Relaxed structures: Cd0.4375Mg0.5625S0.4375Se0.5625/Hg0.625Mg0.375S0.9375Te0.0625 on InP(001)

Each layer is strained to the substrate's lattice, and an alloy is one quasirandom cell.

Bulk Hg0.625Mg0.375S0.9375Te0.0625, strained in its (001) plane (10 Hg, 6 Mg, 15 S and 1 Te atoms), relaxed in r2SCAN+rVV10:
32
Lattice="8.3226 0 0 0 8.3226 0 0 0 11.5894" pbc="T T T"
Mg 3.986 0.013 0.51
Hg 0.019 8.31 0.572
Mg 4.162 4.2 0.682
Hg 8.275 4.189 0.661
S 2.114 0.015 2.065
S 2.12 4.157 2.054
S 6.166 4.237 2.134
Te 6.139 8.215 2.193
Hg 2.116 6.243 3.548
Hg 2.085 2.087 3.581
Hg 6.28 2.188 3.677
Mg 6.285 6.009 3.786
S 0.047 2.122 5.147
S 4.137 2.116 5.129
S 0.02 6.216 5.067
S 4.211 6.214 5.058
Hg 4.194 8.316 6.523
Hg 4.152 4.188 6.606
Hg 8.295 8.312 6.571
Hg 0.01 4.202 6.658
S 2.102 8.239 8.029
S 2.101 4.23 8.088
S 6.228 4.171 8.12
S 6.229 8.313 8.108
Hg 2.16 2.052 9.426
Mg 6.23 2.08 9.399
Mg 2.109 6.241 9.449
Mg 6.19 6.242 9.443
S 8.279 2.113 10.745
S 8.322 6.218 10.669
S 4.138 6.229 10.833
S 4.264 2.131 10.901

A superlattice of the two layers (9 Cd, 15 Hg, 24 Mg, 32 S, 14 Se and 2 Te atoms), relaxed in r2SCAN:
96
Lattice="8.3226 0 0 0 8.3226 0 0 0 35.0786" pbc="T T T"
Mg 4.149 4.15 0.7
Cd 0.02 4.172 0.718
Mg 0.005 8.317 0.743
Mg 4.177 0.018 0.763
S 6.255 0.011 2.121
S 2.087 0.06 2.08
Se 2.147 4.097 2.231
Se 6.187 4.148 2.236
Mg 2.048 1.971 3.626
Mg 6.279 1.98 3.614
Cd 2.134 6.334 3.599
Mg 6.221 6.339 3.556
S 0.002 2.034 4.965
Se 4.161 2.034 5.088
Se 8.272 6.28 5.06
Se 4.244 6.283 5.18
Cd 8.299 4.073 6.504
Cd 0.034 0.083 6.609
Mg 4.181 4.132 6.564
Mg 4.108 0.026 6.661
S 2.118 0.029 8.063
Se 6.199 0.093 8.111
Se 2.11 4.143 8.067
Se 6.209 4.079 8.128
Cd 2.104 2.022 9.648
Cd 2.04 6.311 9.579
Cd 6.28 6.263 9.607
Mg 6.247 2.064 9.699
S 8.281 1.98 11.044
S 4.229 2.043 11.086
S 0.007 6.348 11.113
Se 4.151 6.296 11.174
Mg 4.186 4.076 12.42
Cd 8.291 4.149 12.394
Mg 8.31 0.028 12.543
Mg 4.178 0.112 12.595
S 6.252 0.046 13.949
S 2.072 0.113 13.88
Se 2.127 4.055 13.88
Se 6.187 4.133 13.985
Cd 2.157 6.287 15.255
Mg 6.195 6.325 15.306
Mg 2.028 2.031 15.416
Mg 6.28 2.015 15.437
Se 8.305 6.239 16.732
S 0.004 2.112 16.767
Se 4.138 2.109 16.878
Se 4.205 6.235 16.916
Mg 3.952 0.026 18.309
Hg 0.017 0.059 18.306
Mg 4.165 4.156 18.442
Hg 8.285 4.154 18.379
S 2.084 0.019 19.847
S 2.117 4.139 19.803
S 6.181 4.21 19.873
Te 6.144 8.223 19.937
Hg 2.102 6.229 21.302
Hg 2.087 2.087 21.363
Hg 6.282 2.18 21.449
Mg 6.284 5.998 21.524
S 0.004 6.21 22.821
S 4.215 6.209 22.801
S 0.044 2.12 22.92
S 4.141 2.114 22.903
Hg 4.197 8.304 24.29
Hg 8.289 8.304 24.336
Hg 4.157 4.195 24.371
Hg 8.32 4.205 24.426
S 2.098 4.226 25.841
S 2.1 8.232 25.794
S 6.225 4.172 25.894
S 6.229 8.317 25.882
Hg 2.143 2.053 27.189
Mg 6.225 2.084 27.18
Mg 2.106 6.228 27.201
Mg 6.203 6.245 27.206
S 0.006 6.208 28.432
S 8.272 2.122 28.524
S 4.138 6.211 28.574
S 4.253 2.135 28.658
Mg 3.972 0.001 29.815
Hg 0.018 8.303 29.926
Mg 4.167 4.197 30.035
Hg 8.278 4.198 30.045
S 2.138 4.171 31.428
S 2.13 8.318 31.391
S 6.155 4.253 31.513
Te 6.108 8.196 31.498
Hg 2.118 2.064 32.909
Hg 2.165 6.259 32.938
Hg 6.246 2.159 32.995
Mg 6.249 6.044 33.161
S 0.042 2.024 34.433
S 0.007 6.302 34.405
S 4.14 2.079 34.51
S 4.218 6.24 34.517
